Relaxed point defects in Ca2AgSi2 (C2/m)

Each is one defect in a periodic cell, named by the atoms that it adds and removes. Nearby atoms may have rearranged, and its site needn't be the most stable one. Unless it was free, the lattice is the bulk crystal's, which may come from another functional.

One Ca vacancy (Ag10Ca19Si20), relaxed in r2SCAN:
49
Lattice="5.0467 0 -9.3129 15.7518 0 -9.3533 4.7409 -11.0822 -18.6057" pbc="T T T"
Si 21.172 -8.82 -28.953
Ca 16.695 -8.849 -26.959
Si 19.849 -8.821 -26.987
Ca 21.989 -6.622 -26.986
Ca 13.614 -8.934 -24.956
Ca 19.031 -6.651 -24.907
Ag 10.505 -8.849 -24.67
Ag 15.835 -6.678 -24.673
Ag 21.187 -4.404 -24.693
Si 16.966 -8.875 -23.845
Si 13.676 -6.655 -22.757
Si 19.028 -4.427 -22.777
Si 8.321 -8.875 -22.69
Ag 14.749 -8.871 -21.927
Ca 11.59 -8.871 -21.673
Ca 16.944 -6.655 -21.69
Si 10.769 -6.668 -19.621
Ca 13.938 -6.615 -19.648
Si 16.122 -4.414 -19.642
Ca 8.558 -8.947 -19.54
Ca 11.59 -4.461 -17.653
Si 14.759 -4.402 -17.656
Ca 17.001 -2.233 -17.666
Si 9.407 -6.68 -17.636
Ca 13.92 -2.148 -15.663
Ca 8.632 -4.431 -15.574
Ag 10.811 -2.233 -15.377
Ag 16.226 0 -15.386
Si 17.272 -2.207 -14.552
Si 6.54 -6.64 -14.526
Si 11.893 -4.442 -14.547
Si 13.944 0 -13.451
Si 8.627 -2.207 -13.398
Ag 4.363 -6.66 -12.576
Ag 9.716 -4.423 -12.596
Ag 15.055 -2.212 -12.634
Ca 6.545 -4.427 -12.356
Ca 11.896 -2.211 -12.381
Ca 17.245 0 -12.396
Ca 3.539 -4.467 -10.315
Si 5.726 -2.263 -10.307
Si 11.18 0 -10.326
Ca 14.365 0 -10.29
Ca 8.864 -2.135 -10.247
Si 4.403 -2.262 -8.341
Si 9.87 0 -8.338
Ca 3.694 0 -6.319
Si 6.805 0 -5.213
Ag 4.666 0 -3.25

One Ag vacancy (Ag9Ca20Si20), relaxed in r2SCAN:
49
Lattice="5.0467 0 -9.3129 15.7518 0 -9.3533 4.7409 -11.0822 -18.6057" pbc="T T T"
Si 21.19 -8.872 -28.959
Si 19.82 -8.867 -26.968
Ca 21.999 -6.647 -26.983
Ca 16.666 -8.87 -26.936
Ca 13.678 -8.864 -24.891
Ca 19.011 -6.646 -24.906
Ag 10.498 -8.862 -24.673
Ag 15.831 -6.637 -24.684
Ag 21.184 -4.446 -24.704
Si 16.94 -8.852 -23.835
Si 8.311 -8.824 -22.701
Si 13.649 -6.672 -22.722
Si 19.002 -4.41 -22.742
Ag 14.74 -8.892 -21.906
Ca 11.43 -8.998 -21.716
Ca 16.928 -6.652 -21.696
Ca 8.617 -8.884 -19.603
Si 10.782 -6.658 -19.623
Ca 13.939 -6.673 -19.632
Si 16.135 -4.424 -19.643
Ca 11.599 -4.435 -17.65
Si 14.76 -4.433 -17.664
Si 9.408 -6.65 -17.643
Ca 16.972 -2.212 -17.644
Ca 8.612 -4.436 -15.573
Ca 13.984 -2.218 -15.598
Ag 10.804 -2.22 -15.38
Ag 16.188 0 -15.346
Si 6.527 -6.658 -14.506
Si 11.879 -4.424 -14.526
Si 17.246 -2.23 -14.542
Si 8.616 -2.259 -13.408
Si 13.93 0 -13.43
Ag 4.344 -6.621 -12.552
Ag 9.696 -4.461 -12.572
Ag 15.046 -2.19 -12.614
Ca 6.529 -4.43 -12.363
Ca 11.736 -2.084 -12.423
Ca 17.335 0 -12.388
Ca 3.54 -4.409 -10.298
Si 5.744 -2.21 -10.313
Ca 8.923 -2.198 -10.31
Ca 14.245 0 -10.326
Si 11.129 0 -10.222
Ca 6.552 0 -8.361
Si 4.374 -2.216 -8.322
Si 9.746 0 -8.289
Ca 3.656 0 -6.142
Si 6.927 0 -5.377

One Si vacancy (Ag10Ca20Si19), relaxed in r2SCAN:
49
Lattice="5.0467 0 -9.3129 15.7518 0 -9.3533 4.7409 -11.0822 -18.6057" pbc="T T T"
Si 21.18 -8.874 -28.956
Ca 16.635 -8.873 -26.964
Si 19.804 -8.897 -26.982
Ca 21.996 -6.657 -26.979
Ca 13.68 -8.849 -24.869
Ca 18.978 -6.61 -24.908
Ag 10.365 -8.754 -24.653
Ag 15.854 -6.634 -24.679
Ag 21.206 -4.448 -24.699
Si 16.938 -8.861 -23.868
Si 8.347 -8.878 -22.73
Si 13.688 -6.651 -22.711
Si 19.04 -4.431 -22.731
Ag 14.74 -8.86 -21.885
Ca 11.561 -8.939 -21.731
Ca 16.935 -6.649 -21.701
Ca 8.589 -8.853 -19.594
Si 10.795 -6.659 -19.626
Ca 13.955 -6.65 -19.624
Si 16.147 -4.424 -19.646
Si 14.769 -4.434 -17.652
Ca 16.94 -2.209 -17.671
Si 9.416 -6.648 -17.632
Ca 11.596 -4.425 -17.646
Ca 8.579 -4.472 -15.574
Ca 13.986 -2.233 -15.576
Ag 10.671 -2.328 -15.36
Ag 16.089 0 -15.358
Si 17.244 -2.222 -14.576
Si 6.563 -6.67 -14.511
Si 11.915 -4.412 -14.531
Si 13.988 0 -13.465
Si 8.653 -2.204 -13.437
Ag 4.348 -6.659 -12.554
Ag 9.701 -4.423 -12.574
Ag 15.046 -2.222 -12.593
Ca 6.536 -4.433 -12.368
Ca 11.867 -2.143 -12.438
Ca 17.189 0 -12.412
Ca 14.227 0 -10.382
Ca 3.556 -4.432 -10.291
Si 5.734 -2.209 -10.31
Ca 8.895 -2.229 -10.301
Si 11.069 0 -10.315
Si 4.358 -2.185 -8.336
Ca 6.531 0 -8.308
Si 9.68 0 -8.318
Ca 3.482 0 -6.275
Ag 4.517 0 -3.162
